Relaxed structures: BaHf0.25Ti0.75O3/Sr0.5Pb0.5HfO3 on KTa0.75Nb0.25O3(001)

Each layer is strained to the substrate's lattice, and an alloy is one ordered cell. In a superlattice, the layers' middles were held while the interfaces relaxed.

Bulk BaHf0.25Ti0.75O3, strained in its (001) plane, started from a⁻a⁻c⁻ tilts (BaHf0.25Ti0.75O3), relaxed in r2SCAN:
{"group": "P4/mmm", "cell": {"a": 5.645, "c": 8.149}, "sites": [["Ba", "4i", 0, 0.5, 0.2551], ["Hf", "1a", 0, 0, 0], ["O", "2g", 0, 0, 0.2577], ["O", "2h", 0.5, 0.5, 0.254], ["O", "4j", 0.2575, 0.2575, 0], ["O", "4k", 0.2499, 0.2499, 0.5], ["Ti", "1b", 0, 0, 0.5], ["Ti", "1c", 0.5, 0.5, 0], ["Ti", "1d", 0.5, 0.5, 0.5]]}

A superlattice of the two layers (11 Ba, 16 Hf, 72 O, 6 Pb, 7 Sr and 8 Ti atoms), relaxed in r2SCAN:
120
Lattice="5.645 0 0 0 5.645 0 0 -0.1135 49.7447" pbc="T T T"
Ba 2.821 0.016 2.119
O 2.812 2.812 2.106
Ba 5.643 2.839 2.13
O 0.011 5.629 2.101
Ti 0 0.1 4.074
O 1.404 1.352 4.1
O 4.264 1.373 4.092
Ti 2.818 2.922 4.108
O 1.419 4.173 4.102
O 4.202 4.195 4.097
Ba 2.822 0.019 6.093
O 2.823 2.808 6.102
Ba 5.643 2.838 6.094
O 5.644 5.626 6.059
Hf 0 0 8.149
O 1.453 1.453 8.149
O 4.192 1.453 8.149
Ti 2.823 2.823 8.149
O 1.453 4.192 8.149
O 4.192 4.192 8.149
O 0 0 10.249
Ba 2.823 0 10.228
Ba 0 2.823 10.228
O 2.823 2.823 10.219
Ti 0 0 12.223
O 1.41 1.411 12.223
O 4.235 1.411 12.223
Ti 2.823 2.823 12.223
O 1.41 4.235 12.223
O 4.235 4.235 12.223
O 0 0 14.198
Ba 2.823 0 14.219
Ba 0 2.823 14.219
O 2.822 2.823 14.228
Hf 0.004 -0.001 16.311
O 1.454 1.453 16.302
O 4.193 1.453 16.305
Ti 2.826 2.822 16.296
O 1.455 4.19 16.298
O 4.194 4.188 16.302
Ba 2.842 -0.002 18.381
O 5.637 -0.008 18.408
Ba 0.024 2.821 18.381
O 2.806 2.824 18.374
Ti 0.103 0.001 20.417
O 1.388 1.367 20.407
O 4.193 1.427 20.377
Ti 2.926 2.819 20.377
O 4.162 4.234 20.401
O 1.368 4.251 20.42
Sr 2.875 0.006 22.306
Ba 0.026 2.829 22.35
O 5.57 0.01 22.364
O 2.83 2.778 22.361
O 1.736 4.553 24.358
Hf 0.009 -0.005 24.506
O 3.914 1.083 24.505
O 1.113 1.7 24.536
Hf 2.825 2.818 24.489
O 4.523 3.936 24.563
Sr 2.815 -0.011 26.578
Pb 0.059 2.857 26.601
O 2.692 2.862 26.596
O 0.102 5.542 26.6
O 4.541 1.699 28.605
Hf 5.641 -0.022 28.71
O 1.746 1.053 28.741
Hf 2.822 2.806 28.702
O 3.885 4.558 28.655
O 1.096 3.898 28.82
Sr 2.826 -0.025 30.807
O 5.524 -0.006 30.814
O 2.978 2.768 30.813
Pb 5.576 2.774 30.814
O 1.1 1.68 32.831
O 1.75 4.528 32.845
Hf 0 -0.044 32.923
Hf 2.823 2.779 32.923
O 3.895 1.03 33.001
O 4.545 3.878 33.015
O 0.133 -0.052 35.026
Sr 2.809 -0.052 35.026
Pb 0.066 2.77 35.026
O 2.659 2.77 35.026
O 4.545 1.662 37.036
Hf 0 -0.061 37.128
Hf 2.823 2.761 37.128
O 3.895 4.51 37.05
O 1.75 1.013 37.206
O 1.1 3.861 37.22
Sr 2.836 -0.07 39.231
O 5.512 -0.07 39.231
O 2.986 2.753 39.231
Pb 5.579 2.753 39.231
O 1.103 1.64 41.24
O 1.749 4.49 41.25
Hf 5.644 -0.08 41.322
Hf 2.824 2.743 41.325
O 3.894 0.991 41.4
O 4.549 3.837 41.41
O 0.117 -0.093 43.418
Sr 2.811 -0.095 43.418
Pb 0.063 2.732 43.42
O 2.676 2.743 43.419
O 4.549 1.628 45.446
Hf 0.004 -0.1 45.509
Hf 2.821 2.722 45.516
O 3.895 4.475 45.457
O 1.759 0.967 45.565
O 1.091 3.813 45.592
O 5.569 -0.085 47.602
O 2.93 2.721 47.605
Pb 5.59 2.703 47.615
Sr 2.831 5.531 47.609
O 1.697 4.412 49.63
Hf 5.64 -0.109 49.682
O 3.943 1.013 49.689
O 1.142 1.57 49.677
Hf 2.821 2.715 49.698
O 4.508 3.85 49.722
